Relaxed structures from a DFT study of an adlayer of atomic Si on Mo(110)

They can include metastable forms and reference structures, such as a clean host or a free molecule. Learned potentials proposed many of the starting structures, and made any amorphous part.

A slab (Mo64Si), relaxed in rev-vdW-DF2 with the first 32 atoms held:
65
Lattice="10.9074 0 0 -3.6358 10.2836 0 0 0 22.5" pbc="T T F"
Mo 0 0 6
Mo 2.727 0 6
Mo 5.454 0 6
Mo 8.181 0 6
Mo -0.909 2.571 6
Mo 1.818 2.571 6
Mo 4.545 2.571 6
Mo 7.272 2.571 6
Mo -1.818 5.142 6
Mo 0.909 5.142 6
Mo 3.636 5.142 6
Mo 6.363 5.142 6
Mo -2.727 7.713 6
Mo 0 7.713 6
Mo 2.727 7.713 6
Mo 5.454 7.713 6
Mo 0.909 1.285 8.226
Mo 3.636 1.285 8.226
Mo 6.363 1.285 8.226
Mo 9.089 1.285 8.226
Mo 0 3.856 8.226
Mo 2.727 3.856 8.226
Mo 5.454 3.856 8.226
Mo 8.181 3.856 8.226
Mo -0.909 6.427 8.226
Mo 1.818 6.427 8.226
Mo 4.545 6.427 8.226
Mo 7.272 6.427 8.226
Mo -1.818 8.998 8.226
Mo 0.909 8.998 8.226
Mo 3.636 8.998 8.226
Mo 6.363 8.998 8.226
Mo 8.195 0.021 10.44
Mo 0.894 5.121 10.44
Mo 5.458 0.002 10.469
Mo -0.909 2.571 10.467
Mo 1.823 2.563 10.466
Mo 4.544 2.571 10.456
Mo 7.265 2.579 10.466
Mo 3.631 5.14 10.469
Mo 9.08 5.145 10.467
Mo 6.348 5.152 10.47
Mo -2.727 7.713 10.456
Mo -0.001 7.708 10.469
Mo 2.727 7.713 10.457
Mo 5.454 7.718 10.469
Mo -3.627 10.281 10.466
Mo -0.895 10.274 10.469
Mo 0.905 1.288 12.601
Mo 3.649 1.272 12.604
Mo 6.346 1.317 12.601
Mo 9.094 1.292 12.592
Mo 2.743 3.825 12.601
Mo -0.005 3.85 12.592
Mo 5.44 3.87 12.605
Mo 8.184 3.854 12.601
Mo -0.944 6.433 12.601
Mo 1.765 6.354 12.605
Mo 7.254 6.436 12.605
Mo -1.801 8.991 12.604
Mo 6.398 8.993 12.601
Mo 3.687 9.072 12.605
Mo 4.53 6.438 12.675
Mo 0.925 8.987 12.674
Si 2.732 7.709 14.38

A slab (Mo64Si3), relaxed in rev-vdW-DF2 with the first 32 atoms held:
67
Lattice="10.9074 0 0 -3.6358 10.2836 0 0 0 22.5" pbc="T T F"
Mo 0 0 6
Mo 2.727 0 6
Mo 5.454 0 6
Mo 8.181 0 6
Mo -0.909 2.571 6
Mo 1.818 2.571 6
Mo 4.545 2.571 6
Mo 7.272 2.571 6
Mo -1.818 5.142 6
Mo 0.909 5.142 6
Mo 3.636 5.142 6
Mo 6.363 5.142 6
Mo -2.727 7.713 6
Mo 0 7.713 6
Mo 2.727 7.713 6
Mo 5.454 7.713 6
Mo 0.909 1.285 8.226
Mo 3.636 1.285 8.226
Mo 6.363 1.285 8.226
Mo 9.089 1.285 8.226
Mo 0 3.856 8.226
Mo 2.727 3.856 8.226
Mo 5.454 3.856 8.226
Mo 8.181 3.856 8.226
Mo -0.909 6.427 8.226
Mo 1.818 6.427 8.226
Mo 4.545 6.427 8.226
Mo 7.272 6.427 8.226
Mo -1.818 8.998 8.226
Mo 0.909 8.998 8.226
Mo 3.636 8.998 8.226
Mo 6.363 8.998 8.226
Mo 9.993 2.537 10.446
Mo 9.085 5.115 10.442
Mo 3.64 5.168 10.442
Mo 2.733 7.747 10.446
Mo 2.727 0 10.492
Mo 5.444 0.031 10.453
Mo 8.181 0 10.47
Mo 1.816 2.573 10.465
Mo 4.528 2.584 10.482
Mo 7.259 2.571 10.462
Mo 0.909 5.142 10.46
Mo 6.363 5.142 10.46
Mo -2.71 7.7 10.481
Mo 0.002 7.71 10.465
Mo 5.467 7.713 10.462
Mo -3.626 10.253 10.453
Mo 0.889 1.24 12.64
Mo 6.339 1.289 12.597
Mo 9.066 1.284 12.589
Mo -0.055 3.796 12.628
Mo 8.152 3.845 12.595
Mo 5.469 3.864 12.614
Mo 4.573 6.439 12.595
Mo 7.256 6.42 12.614
Mo 1.873 6.488 12.628
Mo 0.929 9.044 12.64
Mo 3.659 9 12.589
Mo 6.387 8.995 12.596
Mo 3.609 1.332 12.679
Mo 2.774 3.951 12.652
Mo -0.956 6.333 12.652
Mo -1.79 8.952 12.679
Si 1.674 2.677 14.501
Si 0.909 5.142 14.522
Si 0.144 7.606 14.501

A slab (Mo64Si3), relaxed in rev-vdW-DF2 with the first 32 atoms held:
67
Lattice="10.9074 0 0 -3.6358 10.2836 0 0 0 22.5" pbc="T T F"
Mo 0 0 6
Mo 2.727 0 6
Mo 5.454 0 6
Mo 8.181 0 6
Mo -0.909 2.571 6
Mo 1.818 2.571 6
Mo 4.545 2.571 6
Mo 7.272 2.571 6
Mo -1.818 5.142 6
Mo 0.909 5.142 6
Mo 3.636 5.142 6
Mo 6.363 5.142 6
Mo -2.727 7.713 6
Mo 0 7.713 6
Mo 2.727 7.713 6
Mo 5.454 7.713 6
Mo 0.909 1.285 8.226
Mo 3.636 1.285 8.226
Mo 6.363 1.285 8.226
Mo 9.089 1.285 8.226
Mo 0 3.856 8.226
Mo 2.727 3.856 8.226
Mo 5.454 3.856 8.226
Mo 8.181 3.856 8.226
Mo -0.909 6.427 8.226
Mo 1.818 6.427 8.226
Mo 4.545 6.427 8.226
Mo 7.272 6.427 8.226
Mo -1.818 8.998 8.226
Mo 0.909 8.998 8.226
Mo 3.636 8.998 8.226
Mo 6.363 8.998 8.226
Mo 0 0 10.417
Mo 7.261 2.556 10.435
Mo 3.635 5.143 10.418
Mo 0.011 7.727 10.434
Mo 2.729 0.001 10.473
Mo 5.455 0.001 10.485
Mo 1.807 2.579 10.472
Mo 4.544 2.569 10.474
Mo 9.99 2.569 10.472
Mo -1.818 5.142 10.479
Mo 6.365 5.133 10.473
Mo 0.907 5.151 10.473
Mo -2.718 7.714 10.472
Mo 2.727 7.715 10.473
Mo 5.465 7.705 10.472
Mo 4.543 10.282 10.473
Mo 0.858 1.237 12.595
Mo 6.353 1.271 12.602
Mo 9.069 1.282 12.6
Mo 5.458 3.839 12.599
Mo 8.138 3.795 12.602
Mo 2.755 3.921 12.595
Mo 1.813 6.448 12.6
Mo 4.516 6.364 12.595
Mo -0.865 6.489 12.603
Mo -1.796 9.001 12.598
Mo 0.919 9.013 12.602
Mo 6.414 9.047 12.596
Mo 3.613 1.304 12.694
Mo 3.659 8.982 12.695
Mo -0.01 3.864 12.792
Mo 7.282 6.42 12.791
Si 1.804 2.581 14.4
Si 9.088 5.142 14.408
Si 5.468 7.704 14.401

A slab (Mo64Si3), relaxed in rev-vdW-DF2 with the first 32 atoms held:
67
Lattice="10.9074 0 0 -3.6358 10.2836 0 0 0 22.5" pbc="T T F"
Mo 0 0 6
Mo 2.727 0 6
Mo 5.454 0 6
Mo 8.181 0 6
Mo -0.909 2.571 6
Mo 1.818 2.571 6
Mo 4.545 2.571 6
Mo 7.272 2.571 6
Mo -1.818 5.142 6
Mo 0.909 5.142 6
Mo 3.636 5.142 6
Mo 6.363 5.142 6
Mo -2.727 7.713 6
Mo 0 7.713 6
Mo 2.727 7.713 6
Mo 5.454 7.713 6
Mo 0.909 1.285 8.226
Mo 3.636 1.285 8.226
Mo 6.363 1.285 8.226
Mo 9.089 1.285 8.226
Mo 0 3.856 8.226
Mo 2.727 3.856 8.226
Mo 5.454 3.856 8.226
Mo 8.181 3.856 8.226
Mo -0.909 6.427 8.226
Mo 1.818 6.427 8.226
Mo 4.545 6.427 8.226
Mo 7.272 6.427 8.226
Mo -1.818 8.998 8.226
Mo 0.909 8.998 8.226
Mo 3.636 8.998 8.226
Mo 6.363 8.998 8.226
Mo 9.994 2.545 10.45
Mo 3.652 5.165 10.445
Mo 6.384 5.157 10.435
Mo 2.734 7.738 10.436
Mo -0.932 10.27 10.449
Mo 7.252 10.256 10.442
Mo 5.437 0.011 10.483
Mo 8.158 0.012 10.479
Mo 1.811 2.561 10.456
Mo 4.536 2.576 10.464
Mo 7.264 2.575 10.474
Mo -1.802 5.13 10.483
Mo 0.917 5.135 10.464
Mo -2.708 7.695 10.479
Mo 0.006 7.707 10.474
Mo 5.459 7.72 10.469
Mo 0.883 1.249 12.645
Mo 3.569 1.232 12.634
Mo 9.051 1.29 12.603
Mo -0.028 3.776 12.634
Mo 8.184 3.843 12.608
Mo 2.789 3.944 12.619
Mo 5.478 3.906 12.627
Mo 7.289 6.409 12.599
Mo 1.857 6.466 12.627
Mo 4.572 6.466 12.591
Mo -1.8 8.964 12.603
Mo 0.895 8.997 12.608
Mo 3.612 9.008 12.599
Mo 6.374 9.015 12.585
Mo 6.322 1.3 12.687
Mo -0.882 6.394 12.687
Si 4.388 2.696 14.498
Si 1.08 5.035 14.498
Si 1.825 2.58 14.578

A slab (Mo64Si3), relaxed in rev-vdW-DF2 with the first 32 atoms held:
67
Lattice="10.9074 0 0 -3.6358 10.2836 0 0 0 22.5" pbc="T T F"
Mo 0 0 6
Mo 2.727 0 6
Mo 5.454 0 6
Mo 8.181 0 6
Mo -0.909 2.571 6
Mo 1.818 2.571 6
Mo 4.545 2.571 6
Mo 7.272 2.571 6
Mo -1.818 5.142 6
Mo 0.909 5.142 6
Mo 3.636 5.142 6
Mo 6.363 5.142 6
Mo -2.727 7.713 6
Mo 0 7.713 6
Mo 2.727 7.713 6
Mo 5.454 7.713 6
Mo 0.909 1.285 8.226
Mo 3.636 1.285 8.226
Mo 6.363 1.285 8.226
Mo 9.089 1.285 8.226
Mo 0 3.856 8.226
Mo 2.727 3.856 8.226
Mo 5.454 3.856 8.226
Mo 8.181 3.856 8.226
Mo -0.909 6.427 8.226
Mo 1.818 6.427 8.226
Mo 4.545 6.427 8.226
Mo 7.272 6.427 8.226
Mo -1.818 8.998 8.226
Mo 0.909 8.998 8.226
Mo 3.636 8.998 8.226
Mo 6.363 8.998 8.226
Mo 7.25 2.562 10.445
Mo 9.98 2.553 10.439
Mo 0.022 7.726 10.446
Mo 2.749 7.729 10.435
Mo -0.925 10.27 10.436
Mo 5.443 0.006 10.472
Mo 8.172 0.001 10.477
Mo 1.809 2.575 10.475
Mo 4.53 2.582 10.47
Mo -1.809 5.136 10.462
Mo 0.92 5.138 10.467
Mo 3.638 5.148 10.477
Mo 6.381 5.155 10.452
Mo -2.718 7.703 10.48
Mo 5.467 7.706 10.478
Mo 7.267 10.278 10.461
Mo 3.569 1.232 12.607
Mo 0.881 1.264 12.601
Mo 9.075 1.264 12.604
Mo -0.031 3.768 12.618
Mo 8.18 3.814 12.623
Mo 5.47 3.933 12.609
Mo 4.569 6.441 12.608
Mo -0.848 6.498 12.627
Mo 1.857 6.463 12.618
Mo -1.824 9.008 12.596
Mo 0.919 9.009 12.594
Mo 3.622 9.01 12.592
Mo 6.382 8.977 12.609
Mo 6.347 1.312 12.673
Mo 7.303 6.422 12.677
Mo 2.706 3.855 12.776
Si 4.536 2.565 14.399
Si -1.639 5.013 14.501
Si 0.798 5.236 14.492

A slab (Mo64Si6), relaxed in rev-vdW-DF2 with the first 32 atoms held:
70
Lattice="10.9074 0 0 -3.6358 10.2836 0 0 0 22.5" pbc="T T F"
Mo 0 0 6
Mo 2.727 0 6
Mo 5.454 0 6
Mo 8.181 0 6
Mo -0.909 2.571 6
Mo 1.818 2.571 6
Mo 4.545 2.571 6
Mo 7.272 2.571 6
Mo -1.818 5.142 6
Mo 0.909 5.142 6
Mo 3.636 5.142 6
Mo 6.363 5.142 6
Mo -2.727 7.713 6
Mo 0 7.713 6
Mo 2.727 7.713 6
Mo 5.454 7.713 6
Mo 0.909 1.285 8.226
Mo 3.636 1.285 8.226
Mo 6.363 1.285 8.226
Mo 9.089 1.285 8.226
Mo 0 3.856 8.226
Mo 2.727 3.856 8.226
Mo 5.454 3.856 8.226
Mo 8.181 3.856 8.226
Mo -0.909 6.427 8.226
Mo 1.818 6.427 8.226
Mo 4.545 6.427 8.226
Mo 7.272 6.427 8.226
Mo -1.818 8.998 8.226
Mo 0.909 8.998 8.226
Mo 3.636 8.998 8.226
Mo 6.363 8.998 8.226
Mo 1.801 2.553 10.445
Mo 9.985 2.553 10.436
Mo 0.926 5.16 10.445
Mo 3.649 5.16 10.437
Mo 5.428 0.011 10.49
Mo 4.531 2.569 10.469
Mo 7.249 2.552 10.461
Mo -1.804 5.144 10.469
Mo 6.385 5.161 10.461
Mo -2.702 7.702 10.489
Mo 0.026 7.722 10.467
Mo 2.751 7.726 10.455
Mo 5.484 7.727 10.455
Mo -0.935 10.274 10.467
Mo 4.514 10.269 10.455
Mo 7.248 10.27 10.456
Mo 9.041 1.244 12.611
Mo 8.166 3.828 12.632
Mo 0.014 3.853 12.591
Mo 2.712 3.86 12.591
Mo 5.469 3.884 12.632
Mo 4.594 6.469 12.611
Mo -1.815 9.008 12.619
Mo 0.906 8.988 12.619
Mo 3.613 9.026 12.586
Mo 6.386 8.971 12.587
Mo 0.867 1.262 12.678
Mo 3.595 1.273 12.677
Mo 6.324 1.309 12.68
Mo -0.869 6.44 12.676
Mo 7.311 6.404 12.681
Mo 1.86 6.452 12.678
Si 9.765 2.558 14.563
Si 4.313 2.754 14.635
Si -1.587 4.959 14.635
Si 3.873 5.152 14.562
Si 1.689 2.625 14.674
Si 1.028 5.096 14.673

A slab (Mo64Si6), relaxed in rev-vdW-DF2 with the first 32 atoms held:
70
Lattice="10.9074 0 0 -3.6358 10.2836 0 0 0 22.5" pbc="T T F"
Mo 0 0 6
Mo 2.727 0 6
Mo 5.454 0 6
Mo 8.181 0 6
Mo -0.909 2.571 6
Mo 1.818 2.571 6
Mo 4.545 2.571 6
Mo 7.272 2.571 6
Mo -1.818 5.142 6
Mo 0.909 5.142 6
Mo 3.636 5.142 6
Mo 6.363 5.142 6
Mo -2.727 7.713 6
Mo 0 7.713 6
Mo 2.727 7.713 6
Mo 5.454 7.713 6
Mo 0.909 1.285 8.226
Mo 3.636 1.285 8.226
Mo 6.363 1.285 8.226
Mo 9.089 1.285 8.226
Mo 0 3.856 8.226
Mo 2.727 3.856 8.226
Mo 5.454 3.856 8.226
Mo 8.181 3.856 8.226
Mo -0.909 6.427 8.226
Mo 1.818 6.427 8.226
Mo 4.545 6.427 8.226
Mo 7.272 6.427 8.226
Mo -1.818 8.998 8.226
Mo 0.909 8.998 8.226
Mo 3.636 8.998 8.226
Mo 6.363 8.998 8.226
Mo 8.183 0.004 10.418
Mo 1.814 2.572 10.425
Mo -1.816 5.138 10.426
Mo 0.912 5.146 10.418
Mo 5.449 7.714 10.426
Mo 1.821 10.28 10.426
Mo 0.011 -0.001 10.488
Mo -0.907 2.574 10.463
Mo 4.545 2.572 10.485
Mo 7.267 2.581 10.489
Mo 3.647 5.14 10.488
Mo 6.362 5.141 10.501
Mo -2.726 7.714 10.485
Mo -0.005 7.723 10.488
Mo 2.729 7.715 10.463
Mo -0.91 10.282 10.501
Mo 9.024 1.193 12.627
Mo 0.955 1.346 12.628
Mo 3.649 1.304 12.614
Mo 6.338 1.272 12.621
Mo -0.006 3.848 12.633
Mo 2.723 3.827 12.621
Mo 8.221 3.921 12.629
Mo 1.753 6.335 12.626
Mo -0.935 6.414 12.621
Mo 7.284 6.446 12.615
Mo 4.592 6.488 12.629
Mo 3.63 8.99 12.634
Mo 6.359 8.97 12.621
Mo 0.951 9.062 12.629
Mo 5.468 3.879 12.802
Mo -1.802 9.02 12.801
Si 10.761 0.103 14.505
Si 7.414 2.469 14.504
Si 3.492 5.242 14.504
Si 0.146 7.609 14.505
Si 9.978 2.544 14.597
Si 2.708 7.684 14.596

A slab (Mo64Si6), relaxed in rev-vdW-DF2 with the first 32 atoms held:
70
Lattice="10.9074 0 0 -3.6358 10.2836 0 0 0 22.5" pbc="T T F"
Mo 0 0 6
Mo 2.727 0 6
Mo 5.454 0 6
Mo 8.181 0 6
Mo -0.909 2.571 6
Mo 1.818 2.571 6
Mo 4.545 2.571 6
Mo 7.272 2.571 6
Mo -1.818 5.142 6
Mo 0.909 5.142 6
Mo 3.636 5.142 6
Mo 6.363 5.142 6
Mo -2.727 7.713 6
Mo 0 7.713 6
Mo 2.727 7.713 6
Mo 5.454 7.713 6
Mo 0.909 1.285 8.226
Mo 3.636 1.285 8.226
Mo 6.363 1.285 8.226
Mo 9.089 1.285 8.226
Mo 0 3.856 8.226
Mo 2.727 3.856 8.226
Mo 5.454 3.856 8.226
Mo 8.181 3.856 8.226
Mo -0.909 6.427 8.226
Mo 1.818 6.427 8.226
Mo 4.545 6.427 8.226
Mo 7.272 6.427 8.226
Mo -1.818 8.998 8.226
Mo 0.909 8.998 8.226
Mo 3.636 8.998 8.226
Mo 6.363 8.998 8.226
Mo 2.719 0.004 10.427
Mo -0.903 2.564 10.427
Mo 1.808 2.557 10.428
Mo 6.357 5.148 10.428
Mo 3.646 5.157 10.429
Mo 2.734 7.71 10.427
Mo 5.466 7.731 10.445
Mo 7.259 10.266 10.445
Mo 5.447 0.003 10.489
Mo 8.171 0.006 10.492
Mo 4.554 2.564 10.493
Mo 7.266 2.576 10.49
Mo -1.813 5.137 10.489
Mo 0.899 5.149 10.493
Mo -2.718 7.706 10.492
Mo 0.007 7.71 10.489
Mo 0.888 1.255 12.597
Mo 3.62 1.264 12.645
Mo 9.105 1.348 12.606
Mo -0.015 3.833 12.645
Mo 2.727 3.856 12.558
Mo 5.468 3.88 12.645
Mo 8.181 3.857 12.614
Mo 1.834 6.449 12.644
Mo 7.256 6.364 12.606
Mo 4.565 6.457 12.596
Mo -1.763 9.034 12.605
Mo 0.909 8.999 12.614
Mo 3.581 8.963 12.606
Mo 6.351 1.296 12.813
Mo -0.897 6.42 12.813
Mo 6.362 8.999 12.767
Si 8.163 7.725 14.419
Si 4.562 10.271 14.419
Si 1.76 2.49 14.58
Si 4.273 2.763 14.633
Si 1.18 4.95 14.633
Si 3.691 5.223 14.581

A slab (Mo64Si6), relaxed in rev-vdW-DF2 with the first 32 atoms held:
70
Lattice="10.9074 0 0 -3.6358 10.2836 0 0 0 22.5" pbc="T T F"
Mo 0 0 6
Mo 2.727 0 6
Mo 5.454 0 6
Mo 8.181 0 6
Mo -0.909 2.571 6
Mo 1.818 2.571 6
Mo 4.545 2.571 6
Mo 7.272 2.571 6
Mo -1.818 5.142 6
Mo 0.909 5.142 6
Mo 3.636 5.142 6
Mo 6.363 5.142 6
Mo -2.727 7.713 6
Mo 0 7.713 6
Mo 2.727 7.713 6
Mo 5.454 7.713 6
Mo 0.909 1.285 8.226
Mo 3.636 1.285 8.226
Mo 6.363 1.285 8.226
Mo 9.089 1.285 8.226
Mo 0 3.856 8.226
Mo 2.727 3.856 8.226
Mo 5.454 3.856 8.226
Mo 8.181 3.856 8.226
Mo -0.909 6.427 8.226
Mo 1.818 6.427 8.226
Mo 4.545 6.427 8.226
Mo 7.272 6.427 8.226
Mo -1.818 8.998 8.226
Mo 0.909 8.998 8.226
Mo 3.636 8.998 8.226
Mo 6.363 8.998 8.226
Mo 5.454 0 10.448
Mo -0.909 2.571 10.444
Mo 4.545 2.571 10.426
Mo 3.636 5.142 10.448
Mo -2.727 7.713 10.444
Mo 2.727 7.713 10.426
Mo 0 0 10.508
Mo 8.176 0.008 10.464
Mo 1.806 2.546 10.464
Mo 7.283 2.596 10.465
Mo -1.818 5.142 10.508
Mo 0.914 5.134 10.464
Mo 6.358 5.149 10.464
Mo -0.012 7.688 10.465
Mo 5.466 7.737 10.465
Mo -0.904 10.276 10.464
Mo 3.699 1.313 12.639
Mo 6.385 1.336 12.624
Mo 9.109 1.334 12.648
Mo -0.02 3.808 12.648
Mo 2.705 3.805 12.624
Mo 5.391 3.828 12.64
Mo 1.881 6.455 12.64
Mo 4.567 6.478 12.624
Mo 7.291 6.476 12.648
Mo -1.838 8.95 12.648
Mo 0.886 8.947 12.624
Mo 3.573 8.97 12.64
Mo 0.954 1.252 12.667
Mo 8.136 3.889 12.667
Mo -0.864 6.394 12.668
Mo 6.318 9.031 12.667
Si 5.454 0 14.539
Si 8.037 0.128 14.524
Si 1.056 5.011 14.524
Si 3.636 5.142 14.538
Si 6.216 5.272 14.524
Si -0.764 10.154 14.524

A slab (Mo64Si9), relaxed in rev-vdW-DF2 with the first 32 atoms held:
73
Lattice="10.9074 0 0 -3.6358 10.2836 0 0 0 22.5" pbc="T T F"
Mo 0 0 6
Mo 2.727 0 6
Mo 5.454 0 6
Mo 8.181 0 6
Mo -0.909 2.571 6
Mo 1.818 2.571 6
Mo 4.545 2.571 6
Mo 7.272 2.571 6
Mo -1.818 5.142 6
Mo 0.909 5.142 6
Mo 3.636 5.142 6
Mo 6.363 5.142 6
Mo -2.727 7.713 6
Mo 0 7.713 6
Mo 2.727 7.713 6
Mo 5.454 7.713 6
Mo 0.909 1.285 8.226
Mo 3.636 1.285 8.226
Mo 6.363 1.285 8.226
Mo 9.089 1.285 8.226
Mo 0 3.856 8.226
Mo 2.727 3.856 8.226
Mo 5.454 3.856 8.226
Mo 8.181 3.856 8.226
Mo -0.909 6.427 8.226
Mo 1.818 6.427 8.226
Mo 4.545 6.427 8.226
Mo 7.272 6.427 8.226
Mo -1.818 8.998 8.226
Mo 0.909 8.998 8.226
Mo 3.636 8.998 8.226
Mo 6.363 8.998 8.226
Mo -0.909 2.571 10.406
Mo 1.82 2.579 10.445
Mo 0.905 5.144 10.416
Mo 2.718 7.718 10.417
Mo 5.433 7.72 10.447
Mo 4.545 10.281 10.416
Mo 5.456 0.003 10.467
Mo 4.562 2.589 10.475
Mo 7.257 2.583 10.492
Mo -1.81 5.127 10.452
Mo 3.652 5.137 10.484
Mo 6.366 5.141 10.501
Mo -0.022 7.724 10.492
Mo 8.168 7.694 10.478
Mo -3.618 10.259 10.477
Mo -0.906 10.281 10.476
Mo 9.112 1.272 12.532
Mo 0.945 1.308 12.639
Mo 0.002 3.836 12.63
Mo 2.725 3.851 12.648
Mo 1.806 6.441 12.55
Mo 4.57 6.446 12.647
Mo 7.269 6.421 12.636
Mo 3.621 9.005 12.628
Mo 3.655 1.313 12.666
Mo 6.362 1.29 12.671
Mo 5.44 3.858 12.728
Mo 8.177 3.881 12.665
Mo -0.945 6.41 12.676
Mo -1.858 8.952 12.716
Mo 0.897 9.032 12.7
Mo 6.376 8.973 12.695
Si 2.663 0.121 14.611
Si -0.7 2.432 14.623
Si 0.907 5.059 14.606
Si 2.737 7.771 14.625
Si 4.593 10.2 14.592
Si 7.744 2.286 14.695
Si 3.362 5.354 14.66
Si 0.232 7.495 14.701
Si -3.502 10.234 14.696

A slab (Mo64Si9), relaxed in rev-vdW-DF2 with the first 32 atoms held:
73
Lattice="10.9074 0 0 -3.6358 10.2836 0 0 0 22.5" pbc="T T F"
Mo 0 0 6
Mo 2.727 0 6
Mo 5.454 0 6
Mo 8.181 0 6
Mo -0.909 2.571 6
Mo 1.818 2.571 6
Mo 4.545 2.571 6
Mo 7.272 2.571 6
Mo -1.818 5.142 6
Mo 0.909 5.142 6
Mo 3.636 5.142 6
Mo 6.363 5.142 6
Mo -2.727 7.713 6
Mo 0 7.713 6
Mo 2.727 7.713 6
Mo 5.454 7.713 6
Mo 0.909 1.285 8.226
Mo 3.636 1.285 8.226
Mo 6.363 1.285 8.226
Mo 9.089 1.285 8.226
Mo 0 3.856 8.226
Mo 2.727 3.856 8.226
Mo 5.454 3.856 8.226
Mo 8.181 3.856 8.226
Mo -0.909 6.427 8.226
Mo 1.818 6.427 8.226
Mo 4.545 6.427 8.226
Mo 7.272 6.427 8.226
Mo -1.818 8.998 8.226
Mo 0.909 8.998 8.226
Mo 3.636 8.998 8.226
Mo 6.363 8.998 8.226
Mo 7.266 2.573 10.419
Mo 9.085 5.147 10.419
Mo 0.005 7.715 10.419
Mo 1.818 10.278 10.419
Mo 0.013 0.021 10.477
Mo 2.723 0.003 10.49
Mo 8.178 0 10.462
Mo -0.899 2.564 10.482
Mo 1.803 2.551 10.477
Mo 4.541 2.565 10.452
Mo 0.908 5.144 10.462
Mo 3.628 5.128 10.456
Mo 6.339 5.158 10.502
Mo -2.722 7.718 10.452
Mo 2.742 7.702 10.488
Mo 5.464 7.725 10.456
Mo 8.165 3.868 12.546
Mo 6.365 1.292 12.58
Mo 2.708 3.805 12.615
Mo -0.915 6.423 12.579
Mo 4.496 6.462 12.641
Mo 0.969 8.956 12.568
Mo 6.404 9.033 12.614
Mo 0.911 1.284 12.701
Mo 3.659 1.29 12.678
Mo 9.092 1.288 12.67
Mo -0.002 3.853 12.67
Mo 1.825 6.421 12.744
Mo -1.814 8.975 12.677
Mo 3.644 8.994 12.744
Mo 5.454 3.877 12.757
Mo 7.253 6.42 12.757
Si 5.494 0.054 14.564
Si 7.208 2.539 14.563
Si 3.542 5.054 14.556
Si -1.809 5.213 14.563
Si -0.037 7.657 14.564
Si 5.506 7.83 14.556
Si 9.586 2.862 14.705
Si -0.536 10.02 14.689
Si 5.891 5.475 14.838

A slab (Mo64Si9), relaxed in rev-vdW-DF2 with the first 32 atoms held:
73
Lattice="10.9074 0 0 -3.6358 10.2836 0 0 0 22.5" pbc="T T F"
Mo 0 0 6
Mo 2.727 0 6
Mo 5.454 0 6
Mo 8.181 0 6
Mo -0.909 2.571 6
Mo 1.818 2.571 6
Mo 4.545 2.571 6
Mo 7.272 2.571 6
Mo -1.818 5.142 6
Mo 0.909 5.142 6
Mo 3.636 5.142 6
Mo 6.363 5.142 6
Mo -2.727 7.713 6
Mo 0 7.713 6
Mo 2.727 7.713 6
Mo 5.454 7.713 6
Mo 0.909 1.285 8.226
Mo 3.636 1.285 8.226
Mo 6.363 1.285 8.226
Mo 9.089 1.285 8.226
Mo 0 3.856 8.226
Mo 2.727 3.856 8.226
Mo 5.454 3.856 8.226
Mo 8.181 3.856 8.226
Mo -0.909 6.427 8.226
Mo 1.818 6.427 8.226
Mo 4.545 6.427 8.226
Mo 7.272 6.427 8.226
Mo -1.818 8.998 8.226
Mo 0.909 8.998 8.226
Mo 3.636 8.998 8.226
Mo 6.363 8.998 8.226
Mo 9.991 2.58 10.429
Mo -1.806 5.134 10.44
Mo 0.898 5.146 10.429
Mo 2.731 7.71 10.406
Mo 5.457 7.711 10.427
Mo 1.823 10.28 10.447
Mo 4.549 10.28 10.406
Mo 2.726 0.004 10.505
Mo 1.797 2.586 10.456
Mo 4.54 2.57 10.505
Mo 7.243 2.566 10.47
Mo 3.648 5.121 10.482
Mo 6.367 5.133 10.495
Mo -2.717 7.712 10.496
Mo -0.005 7.741 10.471
Mo -3.612 10.28 10.481
Mo 3.639 1.283 12.642
Mo 9.097 1.269 12.562
Mo 8.144 3.846 12.635
Mo 1.836 6.426 12.562
Mo 4.605 6.443 12.627
Mo -0.911 6.466 12.637
Mo 6.368 8.937 12.627
Mo 3.643 8.993 12.58
Mo 0.928 1.314 12.668
Mo 6.34 1.268 12.653
Mo 2.707 3.829 12.668
Mo -0.004 3.859 12.691
Mo 7.285 6.418 12.679
Mo 0.918 9.025 12.654
Mo 5.42 3.86 12.783
Mo -1.834 9.029 12.782
Si 10.751 0.038 14.62
Si 9.087 5.142 14.584
Si 3.548 5.276 14.621
Si 2.898 7.725 14.616
Si 4.589 10.12 14.616
Si 7.596 2.276 14.695
Si -0.865 2.511 14.687
Si 0.979 5.119 14.688
Si 0.389 7.504 14.697
